Relaxed structures from a DFT study of H on Se's site in free-standing monolayer 1T-SnSe2

They can include metastable forms and reference structures, such as a clean host or a free molecule. Learned potentials proposed many of the starting structures, and made any amorphous part.

A slab (HSe71Sn36, charge -2, net moment 1 μB), relaxed in r2SCAN+rVV10:
108
Lattice="22.8928 0 0 -11.4464 19.8258 0 0 0 19" pbc="T T F"
Se 3.938 4.459 7.84
Se 18.954 4.476 7.793
Se -0.017 4.343 7.868
Se -1.918 7.682 7.918
Se 1.933 7.696 7.93
Se 17.149 7.736 7.942
Se 1.906 1.018 7.957
Se 5.756 1.083 7.999
Se 9.543 1.078 8.026
Se 13.354 1.088 8.02
Se 17.145 1.067 7.978
Se 21.008 1.051 7.955
Se 7.662 4.415 7.975
Se 11.451 4.421 8.004
Se 15.205 4.416 7.953
Se 5.748 7.717 7.961
Se 9.559 7.723 7.994
Se 13.332 7.714 7.983
Se -3.823 11.029 7.99
Se 0.018 11.031 7.985
Se 3.815 11.026 7.999
Se 7.649 11.053 8.012
Se 11.441 11.05 8.013
Se 15.261 11.057 8.004
Se -5.724 14.307 8.028
Se -1.895 14.31 8.027
Se 1.906 14.301 8.028
Se 5.734 14.316 8.03
Se 9.545 14.333 8.036
Se 13.355 14.346 8.038
Se -7.634 17.627 8.026
Se -3.795 17.631 8.029
Se -0.003 17.623 8.033
Se 3.822 17.628 8.023
Se 7.629 17.623 8.017
Se 11.458 17.714 8.077
Sn 20.79 3.363 9.225
Sn 2.081 3.34 9.282
Sn 5.777 3.297 9.539
Sn 17.113 3.3 9.509
Sn 0.007 6.584 9.477
Sn 3.841 6.626 9.501
Sn 15.247 6.619 9.535
Sn 19.054 6.634 9.476
Sn -1.899 9.901 9.547
Sn 9.554 3.307 9.595
Sn 13.341 3.308 9.583
Sn 7.649 6.618 9.556
Sn 11.448 6.619 9.577
Sn -5.729 9.925 9.562
Sn 1.909 9.901 9.555
Sn 5.736 9.923 9.577
Sn 9.546 9.927 9.587
Sn 13.353 9.928 9.581
Sn -7.631 13.234 9.604
Sn -3.808 13.212 9.599
Sn 0.005 13.208 9.599
Sn 3.818 13.212 9.604
Sn 7.641 13.234 9.606
Sn 11.45 13.237 9.612
Sn -9.541 16.549 9.629
Sn -5.714 16.524 9.614
Sn -1.9 16.515 9.615
Sn 1.91 16.516 9.614
Sn 5.723 16.524 9.608
Sn 9.553 16.551 9.624
Sn -7.615 19.82 9.584
Sn -3.799 19.819 9.602
Sn 0.003 19.821 9.612
Sn 3.807 19.819 9.59
Sn 7.625 19.818 9.568
Sn 0.013 0.085 9.696
H 0.027 1.641 10.563
Se -1.907 5.396 10.988
Se 1.907 5.44 11.022
Se 3.788 2.232 11.091
Se 19.159 2.243 11.052
Se 5.701 5.507 11.098
Se 13.36 5.526 11.146
Se 17.201 5.52 11.073
Se -3.81 8.749 11.114
Se 0.011 8.737 11.11
Se 3.799 8.755 11.127
Se 15.28 8.798 11.142
Se 7.614 2.203 11.169
Se 11.464 2.201 11.189
Se 15.274 2.204 11.152
Se 9.546 5.538 11.159
Se 7.641 8.8 11.157
Se 11.444 8.803 11.162
Se -5.721 12.111 11.17
Se -1.894 12.099 11.162
Se 1.901 12.09 11.166
Se 5.732 12.128 11.179
Se 9.535 12.128 11.182
Se 13.368 12.135 11.18
Se -7.638 15.416 11.195
Se -3.8 15.402 11.193
Se -0.002 15.391 11.191
Se 3.827 15.407 11.192
Se 7.635 15.425 11.19
Se 11.457 15.432 11.207
Se -1.908 18.731 11.193
Se 1.921 18.742 11.189
Se -9.514 18.762 11.207
Se -5.708 18.759 11.183
Se 5.717 18.755 11.17
Se 9.519 18.784 11.2

A slab (HSe71Sn36, charge -1), relaxed in HSE06:
108
Lattice="22.9362 0 0 -11.4681 19.8634 0 0 0 19" pbc="T T F"
Se 18.921 4.516 7.702
Se 13.369 1.107 7.936
Se 17.185 1.099 7.872
Se 21.051 1.092 7.852
Se 15.218 4.426 7.89
Se -0.054 4.458 7.858
Se -1.905 7.736 7.905
Se 13.344 7.734 7.936
Se 17.162 7.77 7.895
Se -3.83 11.047 7.937
Se 0.021 11.045 7.922
Se 3.818 11.032 7.942
Se -1.907 14.349 7.943
Se 1.917 14.347 7.931
Se 5.737 14.344 7.925
Se 7.652 17.642 7.9
Se 0.004 17.659 7.949
Se 3.826 17.653 7.911
Se 1.999 0.969 7.992
Se 5.763 1.104 8.046
Se 9.559 1.094 7.988
Se 7.598 4.398 8.045
Se 11.429 4.411 7.968
Se 1.936 7.717 7.958
Se 5.706 7.678 8.02
Se 9.526 7.714 7.982
Se 7.635 11.025 7.956
Se 11.453 11.044 7.958
Se 15.276 11.059 7.952
Se -5.725 14.343 7.973
Se 9.563 14.348 7.951
Se 13.378 14.372 7.983
Se -7.618 17.651 8.027
Se -3.801 17.661 7.983
Se 11.481 17.687 8.006
Se 3.769 4.357 8.148
Sn 20.827 3.435 9.05
Sn 19.143 0.005 9.416
Sn 17.154 3.315 9.401
Sn -3.841 6.672 9.421
Sn 11.469 -0.001 9.52
Sn 15.294 0 9.464
Sn 13.36 3.313 9.5
Sn 0.016 6.591 9.488
Sn 11.445 6.624 9.525
Sn 15.267 6.634 9.463
Sn -5.745 9.948 9.498
Sn -1.907 9.936 9.476
Sn 1.905 9.912 9.504
Sn 5.723 9.925 9.524
Sn 9.543 9.93 9.524
Sn 13.365 9.941 9.509
Sn -3.816 13.243 9.512
Sn 0.005 13.236 9.491
Sn 3.825 13.236 9.491
Sn 7.645 13.249 9.497
Sn -7.645 13.253 9.533
Sn 11.466 13.255 9.525
Sn -1.905 16.551 9.518
Sn 1.918 16.553 9.49
Sn 5.744 16.562 9.471
Sn 9.571 16.574 9.517
Sn 0.071 0.029 9.581
Sn 3.84 0.003 9.618
Sn 9.546 3.304 9.562
Sn 3.787 6.59 9.622
Sn 7.617 6.607 9.586
Sn -5.72 16.548 9.557
Sn -9.536 16.567 9.579
Sn -3.818 19.859 9.575
Sn 5.715 3.284 9.661
Sn 1.87 3.217 9.778
H 0.037 1.53 10.524
Se 19.218 2.273 10.876
Se -1.964 5.406 10.915
Se 15.327 2.221 11.025
Se 17.207 5.514 10.97
Se -3.843 8.805 11.04
Se -0.047 8.83 11.04
Se 15.286 8.82 11.05
Se 3.837 15.459 11.043
Se 7.644 15.463 11.047
Se 5.749 18.794 11.008
Se 11.514 2.204 11.093
Se 9.575 5.532 11.12
Se 13.39 5.524 11.056
Se 7.651 8.846 11.105
Se 11.468 8.834 11.079
Se 3.829 8.87 11.096
Se -5.727 12.122 11.079
Se -1.912 12.139 11.056
Se 1.909 12.139 11.055
Se 9.547 12.145 11.073
Se 13.374 12.132 11.082
Se 5.738 12.167 11.064
Se -7.639 15.407 11.125
Se -3.797 15.422 11.092
Se 0.016 15.442 11.06
Se 11.46 15.44 11.1
Se -5.697 18.714 11.141
Se -1.879 18.745 11.101
Se 1.935 18.765 11.053
Se 9.501 18.778 11.055
Se 7.709 2.201 11.158
Se 5.741 5.528 11.189
Se 1.848 5.777 11.229
Se -9.531 18.707 11.176
Se 4.025 2.071 11.298

A slab (HSe71Sn36, net moment 1 μB), relaxed in HSE06:
108
Lattice="22.9362 0 0 -11.4681 19.8634 0 0 0 19" pbc="T T F"
Se 18.94 4.493 7.788
Se -0.041 4.373 7.904
Se 3.903 4.43 7.947
Se 1.943 0.999 7.991
Se 5.761 1.092 8.042
Se 9.565 1.091 8.044
Se 13.371 1.1 8.026
Se 17.185 1.089 7.981
Se 21.046 1.08 7.97
Se 7.654 4.408 8.031
Se 11.453 4.414 8.028
Se 15.226 4.419 7.975
Se -1.914 7.711 7.953
Se 1.927 7.715 7.972
Se 5.745 7.722 8.011
Se 9.554 7.732 8.024
Se 13.355 7.737 8.006
Se 17.164 7.762 7.966
Se -3.828 11.036 8.011
Se 0.012 11.031 8
Se 3.822 11.033 8.014
Se 7.65 11.047 8.028
Se 11.46 11.056 8.032
Se 15.279 11.06 8.023
Se -5.729 14.341 8.042
Se -1.907 14.339 8.03
Se 1.915 14.336 8.026
Se 5.739 14.346 8.028
Se 9.565 14.366 8.045
Se -3.807 17.649 8.044
Se 0.001 17.649 8.036
Se 3.826 17.647 8.02
Se 7.648 17.649 8.017
Se 13.373 14.377 8.055
Se -7.638 17.648 8.059
Se 11.475 17.722 8.094
Sn 20.801 3.4 9.174
Sn 2.039 3.305 9.416
Sn 17.137 3.306 9.502
Sn 0.007 6.591 9.5
Sn 15.267 6.632 9.541
Sn 19.083 6.656 9.486
Sn 7.648 19.857 9.547
Sn 5.769 3.292 9.594
Sn 9.562 3.307 9.606
Sn 13.358 3.311 9.582
Sn 3.829 6.62 9.555
Sn 7.648 6.621 9.587
Sn 11.458 6.627 9.586
Sn -1.906 9.921 9.552
Sn 1.91 9.915 9.56
Sn 5.737 9.933 9.581
Sn 9.554 9.94 9.591
Sn 13.37 9.945 9.583
Sn 17.191 9.945 9.568
Sn -3.817 13.236 9.592
Sn 0.004 13.23 9.583
Sn 3.825 13.235 9.586
Sn -7.647 13.254 9.603
Sn 7.65 13.253 9.594
Sn 11.467 13.258 9.608
Sn -5.724 16.549 9.615
Sn -1.905 16.543 9.601
Sn 1.913 16.544 9.591
Sn -9.55 16.57 9.639
Sn 5.736 16.554 9.586
Sn 9.569 16.578 9.618
Sn -7.629 19.852 9.611
Sn -3.81 19.852 9.61
Sn 0.001 19.855 9.601
Sn 3.815 19.855 9.572
Sn 0.038 0.056 9.694
H 0.06 1.588 10.583
Se 19.193 2.267 11
Se -1.924 5.386 10.968
Se 15.306 2.217 11.126
Se 1.885 5.517 11.084
Se 5.723 5.511 11.133
Se 13.387 5.524 11.133
Se 17.214 5.512 11.056
Se -3.824 8.786 11.106
Se -0.009 8.774 11.097
Se 3.81 8.804 11.127
Se 7.647 8.827 11.149
Se 11.466 8.832 11.148
Se 15.296 8.819 11.126
Se -1.907 12.115 11.138
Se 1.909 12.113 11.139
Se 5.736 18.784 11.13
Se 3.857 2.197 11.153
Se 7.657 2.208 11.174
Se 11.487 2.205 11.166
Se 9.559 5.53 11.158
Se -5.726 12.121 11.153
Se 5.733 12.142 11.151
Se 9.552 12.143 11.16
Se 13.381 12.141 11.161
Se -7.64 15.435 11.183
Se -3.807 15.431 11.166
Se 0.006 15.432 11.155
Se 3.829 15.446 11.15
Se 7.643 15.462 11.157
Se 11.47 15.456 11.185
Se -1.898 18.75 11.17
Se -9.519 18.754 11.212
Se -5.717 18.761 11.177
Se 1.92 18.76 11.153
Se 9.521 18.798 11.169

A slab (HSe71Sn36, charge +1), relaxed in rev-vdW-DF2:
108
Lattice="23.0873 0 0 -11.5437 19.9942 0 0 0 19" pbc="T T F"
Se 0 4.352 7.844
Se 3.985 4.497 7.754
Se 19.103 4.497 7.752
Se 7.737 4.438 7.919
Se 15.35 4.437 7.918
Se -1.931 7.77 7.872
Se 1.932 7.77 7.874
Se 5.802 7.81 7.896
Se 9.633 7.795 7.93
Se 13.454 7.795 7.929
Se 17.285 7.81 7.894
Se -3.85 11.113 7.947
Se 0 11.106 7.942
Se 1.901 1.054 7.962
Se 5.776 1.088 7.962
Se 9.624 1.101 7.982
Se 13.463 1.1 7.983
Se 17.311 1.087 7.963
Se 21.186 1.053 7.961
Se 11.544 4.44 7.951
Se 3.85 11.113 7.95
Se 7.707 11.14 7.958
Se 11.543 11.139 7.964
Se 15.38 11.14 7.955
Se -5.773 14.447 7.99
Se -1.923 14.437 7.984
Se 1.924 14.437 7.986
Se 5.773 14.447 7.993
Se 9.631 14.483 8.009
Se 13.455 14.483 8.007
Se -7.701 17.764 8.007
Se -3.848 17.761 7.995
Se 0 17.764 7.996
Se 3.848 17.76 7.997
Se 7.7 17.763 8.009
Se 11.543 17.868 8.079
Sn 2.134 3.387 9.211
Sn 20.953 3.387 9.209
Sn 0 6.655 9.441
Sn 5.834 3.324 9.502
Sn 17.254 3.324 9.502
Sn 3.88 6.692 9.452
Sn 7.715 6.676 9.509
Sn 11.544 6.675 9.54
Sn 15.372 6.676 9.507
Sn 19.207 6.692 9.45
Sn -1.923 9.993 9.525
Sn 1.923 9.993 9.527
Sn 5.784 10.011 9.538
Sn 13.463 10.011 9.549
Sn 17.304 10.011 9.535
Sn 9.636 3.334 9.562
Sn 13.452 3.334 9.562
Sn 9.624 10.012 9.551
Sn -7.701 13.342 9.585
Sn -3.847 13.326 9.578
Sn 0 13.323 9.578
Sn 3.847 13.326 9.581
Sn 7.701 13.342 9.588
Sn 11.544 13.344 9.597
Sn -9.627 16.68 9.636
Sn -5.766 16.657 9.605
Sn -1.921 16.653 9.599
Sn 1.92 16.653 9.6
Sn 5.766 16.657 9.608
Sn 9.626 16.68 9.638
Sn -7.685 19.975 9.587
Sn -3.835 19.982 9.584
Sn 0 19.984 9.593
Sn 3.835 19.982 9.585
Sn 7.684 19.975 9.588
Sn 0 0.074 9.756
H -0.001 1.636 10.634
Se -1.899 5.425 10.975
Se 1.898 5.426 10.977
Se 3.779 2.285 11.065
Se 19.309 2.285 11.065
Se 5.753 5.549 11.073
Se 17.335 5.55 11.072
Se 9.612 5.566 11.139
Se 13.475 5.567 11.139
Se -3.832 8.838 11.11
Se -0.001 8.822 11.099
Se 3.831 8.838 11.112
Se 7.689 8.875 11.134
Se 11.544 8.887 11.147
Se 15.399 8.875 11.131
Se 7.684 2.236 11.162
Se 11.544 2.229 11.18
Se 15.403 2.236 11.163
Se -5.765 12.198 11.17
Se -1.921 12.183 11.162
Se 1.919 12.183 11.163
Se 5.764 12.198 11.173
Se 9.616 12.213 11.181
Se 13.472 12.213 11.179
Se -3.842 15.539 11.197
Se -0.001 15.533 11.195
Se 3.842 15.539 11.2
Se -7.686 15.55 11.209
Se 7.686 15.55 11.212
Se 11.544 15.555 11.229
Se -9.58 18.904 11.247
Se -5.762 18.901 11.196
Se -1.922 18.882 11.197
Se 1.922 18.882 11.198
Se 5.762 18.902 11.198
Se 9.58 18.904 11.248

A slab (HSe71Sn36, net moment 1 μB), relaxed in rev-vdW-DF2:
108
Lattice="23.0873 0 0 -11.5437 19.9942 0 0 0 19" pbc="T T F"
Se 0 4.341 7.84
Se 3.985 4.5 7.764
Se 19.102 4.5 7.763
Se 1.895 1.056 7.949
Se 21.192 1.056 7.948
Se 7.739 4.43 7.931
Se 15.348 4.43 7.931
Se -1.947 7.774 7.88
Se 1.947 7.774 7.881
Se 5.794 7.811 7.91
Se 9.645 7.797 7.949
Se 13.442 7.798 7.949
Se 17.293 7.811 7.91
Se 0 11.105 7.948
Se 5.796 1.098 7.96
Se 9.616 1.108 7.989
Se 13.471 1.108 7.988
Se 17.291 1.098 7.959
Se 11.543 4.444 7.969
Se -3.852 11.101 7.957
Se 3.852 11.101 7.957
Se 7.708 11.136 7.971
Se 11.544 11.128 7.979
Se 15.379 11.137 7.971
Se -5.783 14.447 7.994
Se -1.915 14.439 7.987
Se 1.915 14.439 7.986
Se 5.782 14.446 7.993
Se 9.623 14.48 8.008
Se 13.465 14.481 8.009
Se -7.699 17.755 8
Se -3.846 17.763 7.996
Se 0 17.755 7.996
Se 3.846 17.763 7.995
Se 7.699 17.755 7.999
Se 11.544 17.866 8.069
Sn 2.131 3.387 9.215
Sn 20.957 3.386 9.214
Sn 0 6.647 9.449
Sn 5.833 3.324 9.511
Sn 17.254 3.324 9.51
Sn 3.878 6.691 9.466
Sn 7.715 6.675 9.526
Sn 15.373 6.675 9.526
Sn 19.21 6.691 9.465
Sn -1.921 9.989 9.534
Sn 1.921 9.989 9.534
Sn 9.635 3.334 9.577
Sn 13.452 3.334 9.576
Sn 11.544 6.674 9.561
Sn 5.784 10.01 9.551
Sn 9.624 10.011 9.569
Sn 13.463 10.011 9.569
Sn 17.304 10.01 9.552
Sn -7.701 13.344 9.593
Sn -3.846 13.324 9.584
Sn 0 13.321 9.58
Sn 3.846 13.324 9.583
Sn 7.701 13.344 9.592
Sn 11.544 13.346 9.604
Sn -9.628 16.684 9.631
Sn -5.767 16.659 9.604
Sn -1.921 16.653 9.599
Sn 1.921 16.653 9.599
Sn 5.767 16.659 9.602
Sn 9.628 16.684 9.63
Sn -7.684 19.979 9.578
Sn -3.835 19.983 9.587
Sn 0 19.985 9.598
Sn 3.835 19.983 9.586
Sn 7.684 19.979 9.576
Sn 0 0.081 9.739
H -0.001 1.641 10.619
Se -1.916 5.422 10.989
Se 1.916 5.423 10.989
Se 3.777 2.288 11.068
Se 19.31 2.288 11.067
Se 5.74 5.544 11.088
Se 17.347 5.543 11.087
Se -3.833 8.839 11.123
Se 0 8.831 11.108
Se 3.833 8.839 11.123
Se 7.682 2.231 11.171
Se 11.544 2.236 11.194
Se 15.405 2.231 11.171
Se 9.621 5.561 11.159
Se 13.466 5.561 11.159
Se 7.689 8.886 11.152
Se 11.544 8.888 11.167
Se 15.398 8.886 11.152
Se -5.775 12.2 11.181
Se -1.91 12.18 11.168
Se 1.91 12.18 11.168
Se 5.775 12.2 11.18
Se 9.607 12.216 11.191
Se 13.48 12.215 11.191
Se -3.844 15.549 11.199
Se 0 15.532 11.195
Se 3.844 15.549 11.198
Se -7.691 15.555 11.209
Se 7.691 15.555 11.208
Se 11.543 15.569 11.228
Se -9.593 18.907 11.237
Se -5.754 18.897 11.194
Se -1.932 18.878 11.2
Se 1.932 18.878 11.2
Se 5.753 18.897 11.193
Se 9.592 18.907 11.236

A slab (HSe71Sn36, charge -1), relaxed in r2SCAN+rVV10:
108
Lattice="22.8928 0 0 -11.4464 19.8258 0 0 0 19" pbc="T T F"
Se 18.946 4.473 7.791
Se -0.04 4.339 7.895
Se 3.926 4.443 7.859
Se -1.912 7.674 7.925
Se 1.921 7.7 7.937
Se 17.137 7.743 7.948
Se 1.911 1.007 7.965
Se 5.741 1.089 8.001
Se 9.543 1.073 8.016
Se 13.348 1.096 8.014
Se 17.154 1.064 7.978
Se 21.005 1.071 7.969
Se 7.64 4.409 7.977
Se 11.452 4.41 8
Se 15.19 4.413 7.959
Se 5.745 7.706 7.96
Se 9.548 7.725 7.99
Se 13.334 7.707 7.981
Se -3.836 11.019 7.99
Se 0.025 11.015 7.982
Se 3.802 11.018 7.994
Se 7.651 11.04 8.005
Se 11.43 11.043 8.009
Se 15.265 11.044 8.001
Se -5.723 14.3 8.019
Se -1.904 14.311 8.014
Se 1.908 14.295 8.013
Se 5.728 14.321 8.019
Se 9.547 14.328 8.027
Se 13.346 14.352 8.033
Se -7.646 17.622 8.026
Se -3.792 17.62 8.019
Se -0.015 17.619 8.02
Se 3.831 17.62 8.013
Se 7.62 17.62 8.013
Se 11.462 17.708 8.077
Sn 20.771 3.371 9.224
Sn 2.067 3.325 9.317
Sn 5.768 3.292 9.544
Sn 17.105 3.299 9.511
Sn 0.005 6.586 9.487
Sn 3.835 6.618 9.508
Sn 15.241 6.616 9.538
Sn 19.047 6.635 9.482
Sn -1.903 9.9 9.548
Sn 9.547 3.302 9.588
Sn 13.335 3.304 9.58
Sn 7.643 6.614 9.553
Sn 11.442 6.615 9.573
Sn 1.907 9.899 9.553
Sn 5.732 9.918 9.57
Sn 9.541 9.923 9.58
Sn 13.348 9.923 9.577
Sn 17.159 9.923 9.563
Sn -7.634 13.229 9.597
Sn -3.812 13.209 9.588
Sn 0.002 13.205 9.586
Sn 3.816 13.209 9.59
Sn 7.638 13.229 9.595
Sn 11.447 13.232 9.604
Sn -9.542 16.541 9.627
Sn -5.717 16.517 9.605
Sn -1.904 16.51 9.6
Sn 1.907 16.512 9.598
Sn 5.721 16.519 9.597
Sn 9.553 16.546 9.617
Sn -7.618 19.811 9.588
Sn -3.804 19.814 9.594
Sn -0.002 19.816 9.599
Sn 3.803 19.815 9.583
Sn 7.623 19.811 9.568
Sn 0.018 0.079 9.704
H 0.049 1.637 10.573
Se 19.174 2.241 11.048
Se -1.902 5.375 10.99
Se 1.892 5.453 11.039
Se 3.806 2.22 11.104
Se 15.259 2.204 11.149
Se 5.706 5.495 11.101
Se 13.358 5.512 11.143
Se 17.188 5.518 11.078
Se 0.017 8.741 11.11
Se -3.823 8.757 11.117
Se 3.789 8.762 11.124
Se 7.646 8.797 11.148
Se 15.283 8.796 11.138
Se 7.606 2.202 11.165
Se 11.47 2.196 11.177
Se 9.535 5.534 11.154
Se 11.431 8.806 11.155
Se -5.717 12.098 11.162
Se -1.901 12.103 11.154
Se 1.904 12.082 11.154
Se 5.723 12.128 11.168
Se 9.536 12.116 11.171
Se 13.359 12.132 11.173
Se -7.643 15.412 11.189
Se -3.794 15.399 11.178
Se -0.011 15.395 11.174
Se 3.831 15.405 11.175
Se 7.623 15.428 11.177
Se 11.461 15.425 11.198
Se -9.511 18.739 11.209
Se -1.905 18.716 11.179
Se 1.911 18.738 11.176
Se 5.717 18.739 11.162
Se -5.713 18.751 11.179
Se 9.51 18.781 11.199

A slab (HSe71Sn36, charge -1), relaxed in rev-vdW-DF2:
108
Lattice="23.0873 0 0 -11.5437 19.9942 0 0 0 19" pbc="T T F"
Se 3.971 4.486 7.815
Se 19.111 4.511 7.763
Se 1.92 1.008 7.943
Se -0.039 4.378 7.857
Se 15.316 4.451 7.938
Se -1.929 7.74 7.894
Se 1.937 7.77 7.906
Se 5.799 7.774 7.93
Se 17.282 7.811 7.922
Se 5.789 1.095 7.977
Se 9.624 1.08 8
Se 13.461 1.106 7.998
Se 17.3 1.067 7.96
Se 21.19 1.071 7.95
Se 7.708 4.448 7.951
Se 11.554 4.449 7.983
Se 9.633 7.793 7.968
Se 13.448 7.769 7.96
Se -3.871 11.116 7.968
Se 0.026 11.112 7.961
Se 3.832 11.114 7.972
Se 7.72 11.137 7.983
Se 11.526 11.138 7.988
Se 15.396 11.14 7.979
Se -5.771 14.419 7.999
Se -1.921 14.433 7.998
Se 1.923 14.414 7.995
Se 5.775 14.443 8
Se 9.629 14.446 8.005
Se 13.459 14.476 8.012
Se -7.714 17.774 8.004
Se -3.822 17.771 8.002
Se -0.019 17.771 8.005
Se 3.865 17.771 7.996
Se 7.681 17.771 7.995
Se 11.561 17.867 8.058
Sn 20.95 3.395 9.219
Sn 2.093 3.359 9.282
Sn 5.821 3.321 9.534
Sn 17.25 3.326 9.511
Sn 0.004 6.644 9.474
Sn 3.872 6.678 9.492
Sn 7.71 6.671 9.549
Sn 15.371 6.673 9.538
Sn 19.208 6.691 9.473
Sn -1.919 9.985 9.549
Sn 9.629 3.331 9.594
Sn 13.448 3.332 9.587
Sn 11.54 6.671 9.578
Sn 1.923 9.985 9.554
Sn 5.782 10.004 9.57
Sn 9.623 10.008 9.583
Sn 13.462 10.008 9.58
Sn 17.305 10.008 9.563
Sn -7.7 13.341 9.599
Sn -3.845 13.322 9.594
Sn 0.001 13.317 9.592
Sn 3.848 13.321 9.595
Sn 7.703 13.341 9.598
Sn 11.544 13.344 9.606
Sn -1.92 16.65 9.608
Sn -9.624 16.682 9.628
Sn -5.766 16.657 9.608
Sn 1.922 16.651 9.605
Sn 5.767 16.657 9.603
Sn 9.634 16.685 9.618
Sn -7.682 19.979 9.59
Sn -3.836 19.981 9.599
Sn -0.002 19.983 9.608
Sn 3.835 19.982 9.59
Sn 7.686 19.978 9.575
Sn 0.014 0.082 9.721
H 0.049 1.658 10.585
Se -1.913 5.418 11.002
Se 1.906 5.485 11.038
Se 3.827 2.25 11.111
Se 19.342 2.26 11.072
Se 5.751 5.542 11.114
Se 17.338 5.569 11.099
Se -3.855 8.825 11.138
Se 0.019 8.809 11.13
Se 3.816 8.827 11.144
Se 7.661 2.22 11.19
Se 11.569 2.212 11.208
Se 15.388 2.222 11.177
Se 9.614 5.585 11.18
Se 13.474 5.56 11.171
Se 7.712 8.868 11.171
Se 11.525 8.88 11.183
Se 15.418 8.868 11.163
Se -5.767 12.199 11.189
Se -1.918 12.206 11.183
Se 1.92 12.182 11.182
Se 5.771 12.232 11.195
Se 9.616 12.219 11.198
Se 13.473 12.238 11.199
Se -7.71 15.543 11.215
Se -3.826 15.529 11.208
Se -0.014 15.523 11.206
Se 3.866 15.532 11.205
Se 7.686 15.557 11.205
Se 11.56 15.555 11.224
Se -9.592 18.9 11.237
Se -5.764 18.915 11.206
Se -1.924 18.875 11.21
Se 1.927 18.899 11.207
Se 5.765 18.896 11.191
Se 9.59 18.942 11.23
